Relaxed structures from a DFT study of these cases:
- TaCl5 adsorbed on amorphous Si3N4 with 4.3 NH2 and 4.3 NH per nm²
- the reaction N-H* + TaCl5 → N-TaCl4* + HCl on amorphous Si3N4 with 4.3 NH2 and 4.3 NH per nm²

They can include metastable forms and reference structures, such as a clean host or a free molecule. Learned potentials proposed many of the starting structures, and made any amorphous part.

A slab (Cl5H28N46Si31Ta), relaxed in r2SCAN+rVV10 with the first 39 atoms held:
111
Lattice="10.7284 0 0 0.5929 10.8538 0 0 0 30" pbc="T T F"
H 2.188 4.547 6
H 5.754 2.33 6.18
H 10.494 4.26 6.169
H 3.997 7.335 6.398
H 6.981 8.052 6.418
H 3.483 2.948 6.589
H 6.258 10.457 6.727
H 5.228 4.858 6.786
Si 1.007 4.578 6.898
H 1.956 8.568 7.009
H 10.335 1.802 7.178
N 3.734 6.919 7.282
Si 5.192 1.868 7.478
N 3.711 2.662 7.536
N 8.811 6.255 7.483
H 2.967 10.382 7.474
N 5.474 0.144 7.553
H 8.732 0.884 7.606
H 11.187 8.916 7.608
N 0.959 6.191 7.706
Si 7.428 7.49 7.714
N 8.138 0.096 7.828
Si 4.791 5.75 7.882
Si 2.231 7.385 7.867
N 10.335 8.554 8.019
N 1.193 3.546 8.276
Si 10.277 6.88 8.401
N 3.258 10.443 8.433
Si 10.619 2.415 8.501
N 6.178 6.616 8.522
Si 6.696 0.455 8.708
N 6.376 2.136 8.84
Si 2.89 3.427 8.774
Si 9.291 9.658 8.783
Si 8.696 4.95 8.914
N 7.897 8.588 8.904
N 9.094 3.269 8.985
N 3.942 4.813 9.137
N 2.371 7.853 9.543
N 0.549 1.133 9.545
Si 2.274 0.798 9.612
Si 3.491 9.26 9.629
Si 7.499 3.033 9.819
N 9.791 5.966 9.792
N 7.272 4.74 9.889
N 3.081 2.269 10.002
N 4.986 8.628 10.003
Si 6.645 8.916 10.049
Si 6.421 6.203 10.218
N 7.104 10.535 10.345
N 9.642 10.535 10.312
Si 3.906 5.103 10.824
N 3.439 10.565 10.801
Si 10.543 0.245 10.872
Si 1.951 7.068 11.11
N 7.053 7.582 11.097
N 5.004 6.291 11.233
N 2.28 5.342 11.283
N 7.815 2.461 11.434
Si 10.002 5.761 11.455
Si 8.421 10.37 11.519
Si 3.646 2.463 11.631
N 4.626 3.814 11.641
Si 4.694 7.945 11.621
N 0.972 9.663 11.587
N 10.483 4.123 11.841
N 11.091 7.053 11.773
N 3.03 7.99 12.141
N 4.747 1.284 12.224
N 10.518 1.342 12.233
Si 9.462 2.728 12.188
Si 4.392 10.709 12.258
Si 1.423 4.265 12.415
Si 10.628 8.59 12.425
N 8.954 8.899 12.374
Si 6.436 1.817 12.535
N 8.679 6.029 12.527
N 2.217 2.719 12.589
H 4.841 4.119 12.588
Si 7.902 7.549 12.567
N 5.272 9.281 12.578
Si 2.146 9.362 12.83
N 7.37 0.433 12.912
Si 1.307 1.388 13.224
N 2.947 10.824 13.294
H 6.749 3.891 13.376
H 8.797 5.605 13.441
H 5.721 9.099 13.473
H 7.812 10.716 13.734
N 6.365 3.032 13.77
N 0.856 8.837 13.868
N 9.162 2.835 13.974
N 1.289 4.854 14.021
H 0.838 5.751 14.14
N 7.059 7.715 14.056
H 8.509 2.112 14.285
H 10.096 2.578 14.449
H 8.818 3.705 14.391
H 6.511 6.932 14.399
H 2.147 4.85 14.562
H 0.961 8.198 14.643
N 0.754 1.764 14.826
H 7.604 8.082 14.825
Cl 4.55 5.216 14.891
H 0.493 0.944 15.364
H 1.414 2.308 15.37
Cl 4.084 1.836 15.526
Ta 5.844 3.33 15.699
Cl 7.723 4.893 15.846
Cl 7.275 1.584 16.402
Cl 5.284 3.946 17.883

A slab (Cl5H28N46Si31Ta), relaxed in r2SCAN+rVV10 with the first 39 atoms held:
111
Lattice="10.7284 0 0 0.5929 10.8538 0 0 0 30" pbc="T T F"
H 2.188 4.547 6
H 5.754 2.33 6.18
H 10.494 4.26 6.169
H 3.997 7.335 6.398
H 6.981 8.052 6.418
H 3.483 2.948 6.589
H 6.258 10.457 6.727
H 5.228 4.858 6.786
Si 1.007 4.578 6.898
H 1.956 8.568 7.009
H 10.335 1.802 7.178
N 3.734 6.919 7.282
Si 5.192 1.868 7.478
N 3.711 2.662 7.536
N 8.811 6.255 7.483
H 2.967 10.382 7.474
N 5.474 0.144 7.553
H 8.732 0.884 7.606
H 11.187 8.916 7.608
N 0.959 6.191 7.706
Si 7.428 7.49 7.714
N 8.138 0.096 7.828
Si 4.791 5.75 7.882
Si 2.231 7.385 7.867
N 10.335 8.554 8.019
N 1.193 3.546 8.276
Si 10.277 6.88 8.401
N 3.258 10.443 8.433
Si 10.619 2.415 8.501
N 6.178 6.616 8.522
Si 6.696 0.455 8.708
N 6.376 2.136 8.84
Si 2.89 3.427 8.774
Si 9.291 9.658 8.783
Si 8.696 4.95 8.914
N 7.897 8.588 8.904
N 9.094 3.269 8.985
N 3.942 4.813 9.137
N 2.371 7.853 9.543
Si 2.261 0.799 9.611
N 0.541 1.13 9.552
Si 3.475 9.263 9.644
Si 7.5 3.03 9.835
N 9.797 5.967 9.783
N 7.271 4.737 9.881
N 3.079 2.259 9.989
N 4.977 8.654 10.022
Si 6.646 8.91 10.043
Si 6.43 6.198 10.215
N 7.105 10.528 10.343
N 9.65 10.501 10.317
Si 3.915 5.098 10.824
N 3.397 10.577 10.842
Si 10.53 0.243 10.878
Si 1.951 7.065 11.105
N 7.048 7.58 11.086
N 5.011 6.283 11.229
N 2.286 5.342 11.279
Si 10.01 5.756 11.442
N 7.805 2.469 11.455
Si 8.42 10.338 11.515
Si 3.672 2.447 11.603
N 4.621 3.802 11.608
Si 4.71 7.928 11.619
N 0.986 9.682 11.627
N 10.508 4.121 11.798
N 11.093 7.061 11.763
N 3.038 7.975 12.141
N 4.766 1.272 12.197
N 10.483 1.351 12.237
Si 4.442 10.697 12.238
Si 9.432 2.779 12.268
Si 1.426 4.248 12.372
Si 10.612 8.588 12.43
N 8.933 8.866 12.37
N 2.21 2.687 12.544
H 5.102 3.996 12.487
N 8.683 6.004 12.489
Si 6.473 1.791 12.554
Si 7.891 7.506 12.572
N 5.296 9.256 12.579
N 7.417 0.412 12.898
Si 2.153 9.31 12.87
Si 1.269 1.387 13.125
H 8.636 5.371 13.277
N 2.985 10.819 13.39
H 5.441 9.114 13.572
H 7.845 10.701 13.72
N 6.219 2.943 13.785
N 9.113 3.184 13.922
N 0.826 8.835 13.869
N 1.329 4.782 14.016
H 7.019 3.457 14.126
N 7.09 7.511 14.073
H 1.003 5.729 14.168
H 9.885 3.68 14.357
H 8.748 2.472 14.542
H 5.563 2.701 14.518
H 6.676 6.684 14.471
H 2.158 4.624 14.577
H 0.882 8.284 14.711
H 6.97 8.313 14.67
N 0.923 1.45 14.869
H 10.769 0.992 15.086
Cl 5.645 10.823 15.247
H 0.915 2.383 15.273
Cl 3.493 8.657 15.493
Cl 3.355 2.484 15.724
Ta 2.634 0.181 15.793
Cl 1.219 10.344 16.853
Cl 3.431 0.187 17.964

A slab (Cl5H28N46Si31Ta), relaxed in r2SCAN+rVV10 with the first 39 atoms held:
111
Lattice="10.7284 0 0 0.5929 10.8538 0 0 0 30" pbc="T T F"
H 2.188 4.547 6
H 5.754 2.33 6.18
H 10.494 4.26 6.169
H 3.997 7.335 6.398
H 6.981 8.052 6.418
H 3.483 2.948 6.589
H 6.258 10.457 6.727
H 5.228 4.858 6.786
Si 1.007 4.578 6.898
H 1.956 8.568 7.009
H 10.335 1.802 7.178
N 3.734 6.919 7.282
Si 5.192 1.868 7.478
N 3.711 2.662 7.536
N 8.811 6.255 7.483
H 2.967 10.382 7.474
N 5.474 0.144 7.553
H 8.732 0.884 7.606
H 11.187 8.916 7.608
N 0.959 6.191 7.706
Si 7.428 7.49 7.714
N 8.138 0.096 7.828
Si 4.791 5.75 7.882
Si 2.231 7.385 7.867
N 10.335 8.554 8.019
N 1.193 3.546 8.276
Si 10.277 6.88 8.401
N 3.258 10.443 8.433
Si 10.619 2.415 8.501
N 6.178 6.616 8.522
Si 6.696 0.455 8.708
N 6.376 2.136 8.84
Si 2.89 3.427 8.774
Si 9.291 9.658 8.783
Si 8.696 4.95 8.914
N 7.897 8.588 8.904
N 9.094 3.269 8.985
N 3.942 4.813 9.137
N 2.371 7.853 9.543
N 0.55 1.133 9.544
Si 2.275 0.798 9.612
Si 3.491 9.26 9.63
Si 7.499 3.033 9.819
N 9.791 5.966 9.792
N 7.272 4.74 9.889
N 3.081 2.269 10.003
N 4.985 8.628 10.004
Si 6.645 8.915 10.05
Si 6.42 6.202 10.218
N 7.103 10.535 10.344
N 9.642 10.537 10.312
Si 3.906 5.103 10.824
N 3.44 10.566 10.801
Si 10.544 0.245 10.87
Si 1.951 7.069 11.111
N 7.054 7.58 11.096
N 5.003 6.292 11.233
N 2.28 5.343 11.284
N 7.817 2.46 11.433
Si 10.003 5.761 11.455
Si 8.42 10.37 11.517
Si 3.648 2.464 11.631
N 4.627 3.815 11.641
Si 4.693 7.945 11.622
N 0.974 9.66 11.579
N 10.484 4.123 11.842
N 11.09 7.055 11.774
N 3.029 7.991 12.144
N 4.748 1.283 12.224
N 10.52 1.341 12.232
Si 9.464 2.727 12.188
Si 4.392 10.709 12.258
Si 1.425 4.266 12.416
Si 10.625 8.594 12.419
N 8.951 8.899 12.369
Si 6.438 1.815 12.535
N 8.679 6.027 12.527
N 2.219 2.72 12.59
H 4.842 4.12 12.589
Si 7.901 7.548 12.566
N 5.273 9.28 12.579
Si 2.143 9.364 12.829
N 7.371 0.432 12.911
Si 1.309 1.388 13.224
N 2.948 10.824 13.293
H 6.75 3.888 13.38
H 8.799 5.606 13.441
H 5.714 9.098 13.477
H 7.816 10.714 13.733
N 6.371 3.026 13.772
N 0.845 8.854 13.863
N 9.166 2.833 13.974
N 1.293 4.857 14.021
H 0.844 5.755 14.141
N 7.061 7.711 14.056
H 8.507 2.116 14.285
H 10.1 2.571 14.449
H 8.829 3.705 14.391
H 6.523 6.926 14.408
H 2.152 4.852 14.562
H 0.922 8.243 14.662
N 0.757 1.765 14.826
H 7.599 8.098 14.821
Cl 4.568 5.206 14.886
H 0.502 0.946 15.368
H 1.414 2.316 15.366
Cl 4.095 1.822 15.526
Ta 5.852 3.318 15.702
Cl 7.731 4.88 15.859
Cl 7.285 1.573 16.403
Cl 5.28 3.934 17.883

A slab (Cl5H28N46Si31Ta), relaxed in r2SCAN+rVV10 with the first 39 atoms held:
111
Lattice="10.7284 0 0 0.5929 10.8538 0 0 0 30" pbc="T T F"
H 2.188 4.547 6
H 5.754 2.33 6.18
H 10.494 4.26 6.169
H 3.997 7.335 6.398
H 6.981 8.052 6.418
H 3.483 2.948 6.589
H 6.258 10.457 6.727
H 5.228 4.858 6.786
Si 1.007 4.578 6.898
H 1.956 8.568 7.009
H 10.335 1.802 7.178
N 3.734 6.919 7.282
Si 5.192 1.868 7.478
N 3.711 2.662 7.536
N 8.811 6.255 7.483
H 2.967 10.382 7.474
N 5.474 0.144 7.553
H 8.732 0.884 7.606
H 11.187 8.916 7.608
N 0.959 6.191 7.706
Si 7.428 7.49 7.714
N 8.138 0.096 7.828
Si 4.791 5.75 7.882
Si 2.231 7.385 7.867
N 10.335 8.554 8.019
N 1.193 3.546 8.276
Si 10.277 6.88 8.401
N 3.258 10.443 8.433
Si 10.619 2.415 8.501
N 6.178 6.616 8.522
Si 6.696 0.455 8.708
N 6.376 2.136 8.84
Si 2.89 3.427 8.774
Si 9.291 9.658 8.783
Si 8.696 4.95 8.914
N 7.897 8.588 8.904
N 9.094 3.269 8.985
N 3.942 4.813 9.137
N 2.371 7.853 9.543
Si 2.25 0.79 9.619
N 0.528 1.131 9.571
Si 3.485 9.261 9.627
Si 7.493 3.033 9.841
N 9.804 5.95 9.785
N 7.272 4.744 9.886
N 3.076 2.252 9.986
N 4.981 8.635 9.996
Si 6.64 8.924 10.038
Si 6.431 6.206 10.219
N 7.11 10.534 10.345
N 9.655 10.485 10.333
Si 3.929 5.098 10.82
N 3.393 10.547 10.818
Si 10.511 0.284 10.927
Si 1.963 7.06 11.085
N 7.031 7.607 11.108
N 5.016 6.289 11.246
N 2.304 5.348 11.268
N 7.778 2.47 11.461
Si 10.021 5.753 11.454
Si 8.42 10.326 11.527
Si 3.653 2.454 11.607
N 4.644 3.79 11.582
Si 4.714 7.95 11.612
N 11.093 7.085 11.694
N 0.922 9.72 11.744
N 10.517 4.136 11.88
N 3.032 7.989 12.125
N 4.727 1.268 12.228
N 10.472 1.383 12.277
Si 9.412 2.788 12.304
Si 4.359 10.715 12.274
Si 1.455 4.283 12.397
Si 10.617 8.546 12.427
N 8.955 8.858 12.422
Si 6.436 1.775 12.541
H 5.107 3.994 12.465
N 8.693 6.019 12.494
N 2.229 2.717 12.555
Si 7.894 7.508 12.573
N 5.231 9.284 12.599
Si 2.179 9.354 12.843
N 7.35 0.378 12.889
Si 1.264 1.446 13.234
H 8.641 5.38 13.28
N 2.912 10.843 13.327
H 5.768 9.127 13.447
N 6.165 2.881 13.817
H 7.955 10.737 13.769
N 8.967 3.181 13.934
N 1.493 5.171 13.875
N 0.984 8.493 13.943
H 1.264 7.498 13.961
N 6.977 7.641 14.027
H 6.919 3.437 14.194
H 2.416 5.433 14.199
H 6.332 6.891 14.242
H 8.54 2.402 14.426
H 5.422 2.696 14.473
H 9.815 3.388 14.456
H 0.976 4.815 14.669
N 0.803 2.01 14.79
H 7.546 7.815 14.848
H 0.129 1.433 15.282
H 1.591 2.158 15.41
Cl 9.812 10.352 15.523
Cl 9.774 6.932 15.708
Ta 0.614 8.656 16.141
Cl 2.271 7.02 16.42
Cl 2.278 10.23 16.456
Cl 10.668 8.702 18.339

A slab (Cl5H28N46Si31Ta), relaxed in r2SCAN+rVV10 with the first 39 atoms held:
111
Lattice="10.7284 0 0 0.5929 10.8538 0 0 0 30" pbc="T T F"
H 2.188 4.547 6
H 5.754 2.33 6.18
H 10.494 4.26 6.169
H 3.997 7.335 6.398
H 6.981 8.052 6.418
H 3.483 2.948 6.589
H 6.258 10.457 6.727
H 5.228 4.858 6.786
Si 1.007 4.578 6.898
H 1.956 8.568 7.009
H 10.335 1.802 7.178
N 3.734 6.919 7.282
Si 5.192 1.868 7.478
N 3.711 2.662 7.536
N 8.811 6.255 7.483
H 2.967 10.382 7.474
N 5.474 0.144 7.553
H 8.732 0.884 7.606
H 11.187 8.916 7.608
N 0.959 6.191 7.706
Si 7.428 7.49 7.714
N 8.138 0.096 7.828
Si 4.791 5.75 7.882
Si 2.231 7.385 7.867
N 10.335 8.554 8.019
N 1.193 3.546 8.276
Si 10.277 6.88 8.401
N 3.258 10.443 8.433
Si 10.619 2.415 8.501
N 6.178 6.616 8.522
Si 6.696 0.455 8.708
N 6.376 2.136 8.84
Si 2.89 3.427 8.774
Si 9.291 9.658 8.783
Si 8.696 4.95 8.914
N 7.897 8.588 8.904
N 9.094 3.269 8.985
N 3.942 4.813 9.137
N 2.371 7.853 9.543
N 0.546 1.138 9.544
Si 2.266 0.795 9.615
Si 3.492 9.262 9.629
Si 7.495 3.031 9.838
N 9.808 5.955 9.79
N 7.275 4.744 9.891
N 3.067 2.269 10.009
N 4.982 8.622 9.999
Si 6.639 8.918 10.042
Si 6.426 6.204 10.217
N 7.098 10.534 10.338
N 9.64 10.539 10.301
Si 3.931 5.093 10.825
N 3.443 10.562 10.802
Si 10.525 0.274 10.874
Si 1.97 7.084 11.103
N 7.032 7.592 11.108
N 5.012 6.286 11.238
N 2.317 5.354 11.327
N 7.79 2.469 11.458
Si 10.035 5.759 11.456
Si 8.423 10.351 11.499
Si 3.655 2.448 11.633
N 4.642 3.786 11.596
Si 4.706 7.945 11.622
N 0.98 9.684 11.562
N 0.388 7.061 11.762
N 10.538 4.135 11.876
N 3.033 8.003 12.142
N 4.742 1.271 12.246
N 10.482 1.367 12.233
Si 9.421 2.766 12.287
N 8.966 8.874 12.331
Si 4.386 10.706 12.264
Si 1.465 4.246 12.383
Si 10.638 8.603 12.392
Si 6.451 1.783 12.546
H 5.075 4.028 12.482
N 8.724 6.034 12.517
N 2.218 2.71 12.608
Si 7.927 7.529 12.551
N 5.263 9.277 12.591
Si 2.141 9.386 12.824
N 7.38 0.391 12.888
Si 1.253 1.383 13.228
H 8.605 5.342 13.251
N 2.945 10.843 13.297
H 5.793 9.127 13.445
H 7.863 10.684 13.72
N 6.224 2.86 13.84
H 1.508 6.071 13.816
N 0.833 8.871 13.838
N 9.007 3.21 13.912
N 1.451 5.074 14.05
H 6.845 3.615 14.076
N 7.112 7.733 14.061
H 8.375 2.569 14.38
H 5.382 2.837 14.393
H 0.502 4.964 14.412
H 6.471 7.022 14.39
H 9.855 3.204 14.476
Cl 4.384 5.703 14.506
H 0.899 8.29 14.659
N 0.617 1.705 14.788
H 7.72 8.002 14.824
H 10.53 1.138 14.988
H 1.262 1.639 15.563
Cl 3.43 2.778 15.667
Ta 2.736 4.982 16.005
Cl 2.05 7.197 16.347
Cl 0.757 4.231 16.957
Cl 4.011 5.116 17.904

A slab (H28N46Si31), relaxed in r2SCAN+rVV10 with the first 39 atoms held:
105
Lattice="10.7284 0 0 0.5929 10.8538 0 0 0 30" pbc="T T F"
H 2.188 4.547 6
H 5.754 2.33 6.18
H 10.494 4.26 6.169
H 3.997 7.335 6.398
H 6.981 8.052 6.418
H 3.483 2.948 6.589
H 6.258 10.457 6.727
H 5.228 4.858 6.786
Si 1.007 4.578 6.898
H 1.956 8.568 7.009
H 10.335 1.802 7.178
N 3.734 6.919 7.282
Si 5.192 1.868 7.478
N 3.711 2.662 7.536
N 8.811 6.255 7.483
H 2.967 10.382 7.474
N 5.474 0.144 7.553
H 8.732 0.884 7.606
H 11.187 8.916 7.608
N 0.959 6.191 7.706
Si 7.428 7.49 7.714
N 8.138 0.096 7.828
Si 4.791 5.75 7.882
Si 2.231 7.385 7.867
N 10.335 8.554 8.019
N 1.193 3.546 8.276
Si 10.277 6.88 8.401
N 3.258 10.443 8.433
Si 10.619 2.415 8.501
N 6.178 6.616 8.522
Si 6.696 0.455 8.708
N 6.376 2.136 8.84
Si 2.89 3.427 8.774
Si 9.291 9.658 8.783
Si 8.696 4.95 8.914
N 7.897 8.588 8.904
N 9.094 3.269 8.985
N 3.942 4.813 9.137
N 2.371 7.853 9.543
Si 2.263 0.796 9.616
N 0.541 1.135 9.556
Si 3.484 9.262 9.63
Si 7.499 3.028 9.839
N 9.795 5.968 9.783
N 7.276 4.741 9.896
N 3.081 2.261 9.997
N 4.979 8.627 9.998
Si 6.638 8.919 10.039
Si 6.423 6.199 10.214
N 7.104 10.531 10.345
N 9.65 10.518 10.316
Si 3.923 5.09 10.826
N 3.424 10.561 10.811
Si 10.533 0.265 10.899
Si 1.964 7.062 11.103
N 7.032 7.59 11.099
N 5.012 6.282 11.247
N 2.298 5.337 11.283
Si 10.028 5.746 11.438
N 7.794 2.456 11.457
Si 8.428 10.337 11.509
Si 3.654 2.448 11.625
N 4.639 3.788 11.6
Si 4.702 7.944 11.613
N 0.965 9.674 11.613
N 10.508 4.113 11.79
N 11.107 7.047 11.755
N 3.035 7.985 12.143
N 4.739 1.27 12.251
N 10.501 1.356 12.263
Si 9.446 2.756 12.272
Si 4.373 10.706 12.269
Si 1.427 4.236 12.365
Si 10.637 8.57 12.423
N 8.96 8.859 12.373
Si 6.457 1.772 12.544
H 5.113 4.003 12.474
N 8.734 6.031 12.522
Si 7.915 7.513 12.543
N 2.218 2.702 12.576
N 5.259 9.277 12.586
Si 2.142 9.356 12.841
N 7.39 0.385 12.897
H 8.509 5.303 13.187
Si 1.28 1.389 13.266
N 2.94 10.816 13.327
H 5.764 9.12 13.451
H 7.9 10.684 13.736
N 6.232 2.898 13.819
N 9.088 3.181 13.923
N 0.861 8.79 13.873
N 1.301 4.841 13.997
N 7.027 7.635 14.034
H 0.935 5.785 14.06
H 7.071 3.318 14.204
H 6.394 6.874 14.248
H 9.855 3.732 14.298
H 8.98 2.371 14.526
H 5.528 2.688 14.509
H 2.169 4.804 14.519
H 0.967 8.121 14.621
H 7.611 7.803 14.842
N 0.858 1.671 14.906
H 0.809 2.633 15.212
H 1.398 1.122 15.558

A slab (H28N46Si31), relaxed in r2SCAN+rVV10 with the first 39 atoms held:
105
Lattice="10.7284 0 0 0.5929 10.8538 0 0 0 30" pbc="T T F"
H 2.188 4.547 6
H 5.754 2.33 6.18
H 10.494 4.261 6.169
H 3.997 7.335 6.398
H 6.981 8.052 6.417
H 3.483 2.948 6.589
H 6.258 10.457 6.727
H 5.228 4.859 6.786
Si 1.007 4.577 6.898
H 1.956 8.568 7.009
H 10.335 1.802 7.178
N 3.734 6.919 7.282
Si 5.192 1.868 7.478
N 3.711 2.662 7.536
N 8.811 6.255 7.483
H 2.967 10.382 7.474
N 5.474 0.144 7.553
H 8.732 0.884 7.606
H 11.187 8.916 7.608
N 0.959 6.191 7.706
Si 7.428 7.49 7.714
N 8.138 0.096 7.828
Si 4.791 5.75 7.882
Si 2.231 7.385 7.867
N 10.335 8.554 8.019
N 1.193 3.546 8.275
Si 10.277 6.88 8.401
N 3.258 10.443 8.433
Si 10.619 2.415 8.501
N 6.178 6.616 8.522
Si 6.697 0.455 8.707
N 6.376 2.136 8.839
Si 2.889 3.427 8.774
Si 9.291 9.658 8.783
Si 8.696 4.95 8.914
N 7.897 8.588 8.904
N 9.094 3.269 8.985
N 3.942 4.813 9.137
N 2.371 7.853 9.543
Si 2.262 0.795 9.617
N 0.54 1.138 9.561
Si 3.485 9.262 9.629
Si 7.499 3.027 9.839
N 9.797 5.967 9.783
N 7.277 4.74 9.897
N 3.079 2.261 9.997
N 4.979 8.625 9.999
Si 6.638 8.917 10.04
Si 6.423 6.199 10.215
N 7.103 10.531 10.344
N 9.648 10.523 10.317
Si 3.923 5.092 10.825
N 3.427 10.559 10.808
Si 10.532 0.269 10.905
Si 1.963 7.063 11.103
N 7.036 7.588 11.097
N 5.012 6.283 11.249
N 2.299 5.339 11.285
Si 10.028 5.745 11.439
N 7.795 2.451 11.458
Si 8.426 10.34 11.509
Si 3.657 2.449 11.622
N 4.644 3.788 11.594
Si 4.7 7.944 11.613
N 0.962 9.673 11.607
N 10.51 4.111 11.792
N 11.106 7.047 11.76
N 3.033 7.986 12.145
N 4.74 1.268 12.246
N 10.506 1.354 12.278
Si 9.448 2.755 12.274
Si 4.374 10.704 12.267
Si 1.428 4.239 12.369
Si 10.634 8.572 12.421
N 8.956 8.861 12.374
Si 6.454 1.772 12.543
H 5.113 4.004 12.47
N 8.733 6.03 12.521
Si 7.915 7.511 12.542
N 2.227 2.711 12.579
N 5.264 9.276 12.583
Si 2.14 9.36 12.835
N 7.39 0.388 12.901
H 8.515 5.301 13.188
Si 1.307 1.402 13.276
N 2.939 10.813 13.317
H 5.745 9.111 13.46
H 7.857 10.667 13.722
N 6.212 2.891 13.818
N 9.059 3.21 13.912
N 0.856 8.804 13.875
N 1.297 4.844 14
N 7.028 7.629 14.034
H 0.947 5.793 14.062
H 7.024 3.357 14.204
H 9.84 3.727 14.309
H 6.412 6.856 14.258
H 8.865 2.423 14.52
H 5.484 2.699 14.489
H 2.154 4.783 14.536
H 0.968 8.127 14.615
H 7.609 7.818 14.841
N 1.022 1.765 14.919
H 0.743 2.698 15.181
H 0.617 1.058 15.512

A slab (Cl4H27N46Si31Ta), relaxed in r2SCAN+rVV10 with the first 39 atoms held:
109
Lattice="10.7284 0 0 0.5929 10.8538 0 0 0 30" pbc="T T F"
H 2.188 4.547 6
H 5.754 2.33 6.18
H 10.494 4.261 6.169
H 3.997 7.335 6.398
H 6.981 8.052 6.417
H 3.483 2.948 6.589
H 6.258 10.457 6.727
H 5.228 4.859 6.786
Si 1.007 4.577 6.898
H 1.956 8.568 7.009
H 10.335 1.802 7.178
N 3.734 6.919 7.282
Si 5.192 1.868 7.478
N 3.711 2.662 7.536
N 8.811 6.255 7.483
H 2.967 10.382 7.474
N 5.474 0.144 7.553
H 8.732 0.884 7.606
H 11.187 8.916 7.608
N 0.959 6.191 7.706
Si 7.428 7.49 7.714
N 8.138 0.096 7.828
Si 4.791 5.75 7.882
Si 2.231 7.385 7.867
N 10.335 8.554 8.019
N 1.193 3.546 8.275
Si 10.277 6.88 8.401
N 3.258 10.443 8.433
Si 10.619 2.415 8.501
N 6.178 6.616 8.522
Si 6.697 0.455 8.707
N 6.376 2.136 8.839
Si 2.889 3.427 8.774
Si 9.291 9.658 8.783
Si 8.696 4.95 8.914
N 7.897 8.588 8.904
N 9.094 3.269 8.985
N 3.942 4.813 9.137
N 2.371 7.853 9.543
Si 2.26 0.797 9.615
N 0.54 1.133 9.557
Si 3.474 9.263 9.643
Si 7.5 3.028 9.836
N 9.795 5.968 9.781
N 7.274 4.738 9.887
N 3.085 2.253 9.983
N 4.977 8.647 10.008
Si 6.642 8.917 10.041
Si 6.428 6.196 10.215
N 7.104 10.531 10.342
N 9.645 10.51 10.319
Si 3.919 5.094 10.824
N 3.398 10.572 10.846
Si 10.528 0.252 10.886
Si 1.958 7.054 11.094
N 7.032 7.587 11.097
N 5.013 6.28 11.236
N 2.289 5.334 11.27
Si 10.02 5.749 11.438
N 7.802 2.464 11.457
Si 8.418 10.341 11.517
Si 3.665 2.445 11.601
N 4.628 3.795 11.602
Si 4.717 7.935 11.612
N 0.976 9.675 11.611
N 10.509 4.117 11.791
N 11.101 7.053 11.751
N 3.044 7.969 12.122
N 4.757 1.273 12.207
N 10.482 1.354 12.249
Si 9.437 2.774 12.272
Si 4.426 10.699 12.258
Si 1.43 4.241 12.365
Si 10.621 8.576 12.418
N 8.945 8.864 12.372
Si 6.465 1.79 12.549
N 2.209 2.686 12.531
H 5.106 3.992 12.481
N 8.705 6.017 12.496
Si 7.903 7.51 12.559
N 5.286 9.269 12.579
Si 2.15 9.297 12.835
N 7.391 0.4 12.902
Si 1.256 1.4 13.176
H 8.599 5.356 13.255
N 2.947 10.794 13.376
H 5.636 9.094 13.516
H 7.845 10.694 13.732
N 6.23 2.95 13.784
N 9.126 3.179 13.931
N 0.847 8.799 13.853
N 1.336 4.798 14.001
N 7.04 7.611 14.043
H 7.058 3.423 14.126
H 1.054 5.76 14.14
H 9.903 3.692 14.339
H 6.47 6.839 14.36
H 8.85 2.422 14.545
H 5.593 2.695 14.528
H 2.145 4.608 14.579
H 0.921 8.223 14.677
H 7.491 8.052 14.83
N 1.121 1.453 14.877
Cl 4.621 0.527 15.403
H 0.627 2.141 15.428
Cl 3.584 8.648 15.462
Ta 2.276 0.09 15.708
Cl 1.117 9.996 16.919
Cl 2.587 1.469 17.548
